Relaxed surfaces of ZrScCoAl3 (P-3m1)

Miller indices refer to the conventional cell with roughly a = 5.3 Å, c = 8.2 Å. A slab's termination, or an adsorbate's site, needn't be the most stable one. Unless it was free, the lattice is the bulk crystal's, which may come from another functional.

A (10-10) slab (18 Al, 6 Co, 6 Sc and 6 Zr atoms, net moment 7.1 μB), relaxed in r2SCAN:
36
Lattice="5.2567 0 0 0 8.3156 0 0 0 27.1398" pbc="T T F"
Al 2.628 6.261 7.402
Sc 0 4.695 7.587
Zr 0 7.837 7.633
Al 1.317 2.097 8.231
Al 3.94 2.097 8.231
Co 2.628 0.044 8.961
Co 2.628 4.124 9.064
Al 1.334 6.262 9.719
Al 3.923 6.262 9.719
Al 2.628 2.042 10.519
Zr 0 0.499 10.573
Sc 0 3.652 10.56
Sc 2.628 4.658 12.04
Al 0 6.253 12.051
Zr 2.628 7.802 12.056
Al 1.306 2.057 12.827
Al 3.951 2.057 12.827
Co 0 0 13.57
Co 0 4.158 13.57
Al 1.306 6.259 14.312
Al 3.951 6.259 14.312
Zr 2.628 0.513 15.084
Al 0 2.062 15.088
Sc 2.628 3.658 15.1
Sc 0 4.664 16.579
Al 2.628 6.273 16.621
Zr 0 7.817 16.566
Al 1.334 2.053 17.421
Al 3.923 2.053 17.421
Co 2.628 4.192 18.076
Co 2.628 8.272 18.179
Al 1.317 6.218 18.909
Al 3.94 6.218 18.909
Zr 0 0.479 19.507
Sc 0 3.621 19.552
Al 2.628 2.055 19.737

A (20-21) slab (30 Al, 10 Co, 10 Sc and 10 Zr atoms, net moment 7.3 μB), relaxed in r2SCAN with the first 20 atoms held:
60
Lattice="5.2567 0 0 2.6283 17.243 0 0 0 25.4787" pbc="T T F"
Co 5.257 16.041 10.793
Al 2.628 5.23 10.992
Sc 2.628 11.149 11.027
Al 3.952 13.856 10.976
Al 6.561 13.856 10.976
Zr 5.257 6.735 11.392
Co 2.628 2.808 11.891
Zr 2.628 16.125 12.389
Al 2.628 0.387 12.79
Al 3.933 9.004 12.806
Al 6.58 9.004 12.806
Sc 5.257 11.711 12.755
Co 2.628 6.819 12.989
Sc 5.257 1.926 13.223
Al 1.324 4.633 13.171
Al 3.933 4.633 13.171
Al 2.628 13.25 13.187
Zr 5.257 14.755 13.588
Co 2.628 10.829 14.086
Zr 5.257 6.903 14.585
Co 5.257 3.854 8.078
Al 5.257 1.427 8.232
Zr 5.257 17.124 8.252
Sc 2.628 12.835 8.447
Al 3.957 10.147 8.466
Al 6.556 10.147 8.466
Al 1.292 5.866 8.689
Al 3.965 5.866 8.689
Al 5.257 14.337 8.669
Sc 2.628 3.106 8.856
Co 5.257 7.954 9.027
Zr 2.628 15.94 9.277
Co 5.257 12.016 9.736
Zr 2.628 8.035 10.094
Sc 5.257 3.687 10.536
Al 1.319 0.992 10.612
Al 3.937 0.992 10.612
Al 5.257 9.69 10.659
Sc 2.628 2.494 14.908
Al 2.628 8.432 15.013
Al 3.921 17.023 15.049
Al 6.592 17.023 15.049
Co 2.628 14.829 15.2
Al 5.257 3.953 15.322
Sc 5.257 9.971 15.409
Al 3.944 12.649 15.377
Al 6.57 12.649 15.377
Zr 2.628 5.556 15.854
Co 5.257 1.621 16.249
Zr 5.257 14.975 16.715
Co 5.257 5.667 16.985
Sc 2.628 10.567 17.086
Al 1.301 7.766 17.233
Al 3.955 7.766 17.233
Al 2.628 16.465 17.338
Sc 2.628 0.796 17.545
Al 1.3 3.462 17.516
Al 3.956 3.462 17.516
Al 5.257 12.153 17.7
Zr 2.628 13.636 17.781

A (10-11) slab (18 Al, 6 Co, 6 Sc and 6 Zr atoms, net moment 5.2 μB), relaxed in r2SCAN with the first 12 atoms held:
36
Lattice="5.2567 0 0 2.6283 9.4802 0 0 0 26.3125" pbc="T T F"
Sc 5.257 0.294 11.493
Al 1.324 2.94 12.07
Al 3.933 2.94 12.07
Co 2.628 5.108 12.398
Al 3.933 7.276 12.727
Al 6.58 7.276 12.727
Sc 2.628 0.441 13.304
Zr 5.257 4.82 13.971
Al 5.257 1.839 14.081
Co 2.628 8.755 14.395
Al 2.628 6.191 14.709
Zr 2.628 3.21 14.819
Sc 2.628 2.377 7.732
Al 3.956 5.128 8.021
Al 6.557 5.128 8.021
Al 3.945 9.368 8.654
Al 6.568 9.368 8.654
Co 5.257 7.08 8.807
Sc 5.257 2.555 9.38
Zr 2.628 7.007 9.877
Al 2.628 4.038 10.084
Co 2.628 1.513 10.309
Zr 5.257 5.45 10.801
Al 5.257 8.487 10.76
Sc 5.257 7.564 15.55
Al 1.315 0.739 16.078
Al 3.941 0.739 16.078
Co 5.257 2.882 16.411
Al 3.962 5.032 16.673
Al 6.551 5.032 16.673
Sc 2.628 7.735 17.357
Zr 2.628 2.721 17.936
Co 5.257 6.666 17.948
Al 5.257 9.174 18.264
Zr 5.257 1.26 18.632
Al 5.257 4.084 18.761

A (11-22) slab (30 Al, 10 Co, 10 Sc and 10 Zr atoms, net moment 14.4 μB), relaxed in r2SCAN:
60
Lattice="9.1049 0 0 0 9.8378 0 0 0 26.0878" pbc="T T F"
Al 1.492 5.437 7.652
Sc 7.541 1.58 8.43
Zr 6.091 6.594 8.416
Al 3.767 4.567 8.541
Al 8.388 4.562 8.522
Al 5.183 9.458 8.494
Al 0.827 9.417 8.582
Co 0.023 6.956 8.822
Sc 1.555 2.473 8.908
Zr 3.07 7.405 8.909
Co 4.615 1.974 8.972
Al 6.065 3.894 9.654
Al 7.594 8.759 9.659
Sc 3.07 0.245 10.571
Zr 1.535 5.177 10.603
Co 9.074 0.733 10.744
Co 4.591 5.669 10.743
Al 8.364 3.183 10.795
Al 0.756 8.116 10.844
Al 5.312 8.086 10.805
Al 3.78 3.257 10.858
Zr 7.599 6.04 11.045
Sc 6.035 1.148 11.058
Al 1.5 2.478 11.941
Al 3.058 7.358 11.93
Zr 6.069 3.795 12.749
Sc 7.573 8.712 12.781
Al 8.343 1.78 13.014
Co 0 4.22 13.044
Al 5.317 6.658 13.003
Co 4.552 9.139 13.044
Al 3.788 1.782 13.084
Al 0.762 6.66 13.073
Zr 3.036 4.645 13.338
Sc 1.532 9.566 13.306
Al 7.605 5.962 14.147
Al 6.047 1.083 14.158
Zr 1.505 2.401 15.043
Sc 3.07 7.292 15.03
Al 8.349 0.324 15.244
Al 5.325 5.184 15.23
Al 3.793 0.354 15.283
Co 4.514 2.771 15.345
Al 0.741 5.257 15.292
Co 0.03 7.708 15.344
Zr 7.57 3.263 15.485
Sc 6.034 8.195 15.517
Al 3.039 4.546 16.434
Al 1.51 9.519 16.428
Co 4.49 6.466 17.116
Zr 6.035 1.035 17.179
Sc 7.55 5.967 17.18
Co 9.082 1.484 17.266
Al 5.338 3.873 17.547
Al 8.278 8.861 17.505
Al 0.717 3.878 17.566
Al 3.922 8.82 17.593
Zr 3.014 1.846 17.672
Sc 1.564 6.86 17.658
Al 7.613 3.003 18.436

A (20-21) slab (60 Al, 20 Co, 20 Sc and 20 Zr atoms, net moment 9.3 μB), relaxed in r2SCAN:
120
Lattice="10.5134 0 0 2.6283 17.243 0 0 0 25.9773" pbc="T T F"
Co 10.516 3.858 8.079
Al 10.514 1.427 8.187
Al 5.258 1.455 8.242
Zr 5.275 17.135 8.219
Zr 10.496 17.134 8.221
Al 3.96 10.156 8.511
Al 6.553 10.157 8.511
Al 9.213 10.163 8.506
Al 11.814 10.163 8.506
Sc 2.638 12.821 8.466
Sc 7.878 12.816 8.47
Al 5.256 14.33 8.634
Al 10.516 14.328 8.633
Al 1.3 5.895 8.655
Al 3.97 5.924 8.717
Al 6.543 5.923 8.716
Al 9.214 5.893 8.655
Sc 2.555 3.1 8.83
Sc 7.959 3.099 8.832
Co 10.513 7.988 9.036
Co 5.258 7.994 9.067
Zr 2.63 15.935 9.238
Zr 7.885 15.92 9.258
Co 5.254 12.016 9.769
Co 10.516 12.014 9.761
Zr 2.621 8.066 10.135
Zr 7.893 8.065 10.134
Sc 5.256 3.695 10.493
Sc 10.514 3.708 10.514
Al 1.318 0.983 10.579
Al 3.947 1.01 10.577
Al 6.566 1.009 10.579
Al 9.196 0.983 10.581
Al 5.256 9.715 10.716
Al 10.514 9.705 10.708
Co 10.5 16.048 10.693
Co 5.27 16.051 10.691
Al 2.638 5.239 10.926
Al 7.876 5.238 10.926
Al 3.962 13.867 10.947
Al 6.551 13.855 10.949
Al 9.219 13.855 10.947
Al 11.81 13.868 10.944
Sc 2.624 11.145 11.108
Sc 7.889 11.141 11.112
Zr 5.257 6.798 11.376
Zr 10.513 6.795 11.368
Co 2.627 2.81 11.816
Co 7.888 2.808 11.818
Zr 2.628 16.133 12.385
Zr 7.884 16.122 12.384
Al 2.633 0.359 12.762
Al 7.881 0.354 12.763
Sc 5.255 11.724 12.81
Sc 10.515 11.729 12.811
Al 3.928 9.005 12.874
Al 6.585 9.005 12.875
Al 9.18 8.996 12.869
Al 11.846 8.996 12.869
Co 2.638 6.819 12.988
Co 7.875 6.818 12.989
Al 1.333 4.641 13.108
Al 3.929 4.633 13.102
Al 6.585 4.632 13.103
Al 9.18 4.641 13.109
Sc 5.259 1.913 13.168
Sc 10.512 1.908 13.167
Al 2.632 13.283 13.214
Al 7.881 13.278 13.216
Zr 10.513 14.747 13.593
Zr 5.258 14.758 13.593
Co 2.626 10.829 14.159
Co 7.887 10.827 14.161
Zr 5.257 6.84 14.602
Zr 10.513 6.842 14.609
Sc 2.625 2.497 14.865
Sc 7.889 2.492 14.869
Al 3.923 17.025 15.03
Al 6.59 17.025 15.028
Al 9.179 17.014 15.031
Al 11.845 17.013 15.033
Al 2.637 8.399 15.051
Al 7.876 8.398 15.052
Al 5.257 3.922 15.261
Al 10.513 3.932 15.269
Co 2.642 14.833 15.284
Co 7.872 14.83 15.286
Al 3.947 12.628 15.398
Al 6.566 12.628 15.4
Al 9.195 12.654 15.398
Al 11.831 12.655 15.396
Sc 5.258 9.942 15.484
Sc 10.513 9.93 15.463
Zr 2.621 5.572 15.843
Zr 7.893 5.572 15.842
Co 5.259 1.621 16.208
Co 10.511 1.623 16.217
Zr 10.512 14.946 16.739
Zr 5.256 14.96 16.719
Co 5.256 5.644 16.911
Co 10.514 5.649 16.941
Sc 2.555 10.539 17.146
Sc 7.958 10.538 17.148
Al 1.299 7.744 17.323
Al 3.97 7.715 17.261
Al 6.543 7.713 17.261
Al 9.214 7.743 17.322
Al 2.626 16.552 17.345
Al 7.885 16.551 17.343
Sc 2.635 0.821 17.508
Sc 7.876 0.816 17.511
Al 1.3 3.474 17.471
Al 3.961 3.48 17.466
Al 6.553 3.481 17.466
Al 9.212 3.474 17.471
Al 5.255 12.182 17.735
Al 10.513 12.21 17.791
Zr 2.645 13.747 17.757
Zr 7.867 13.746 17.759
Co 10.511 9.78 17.898
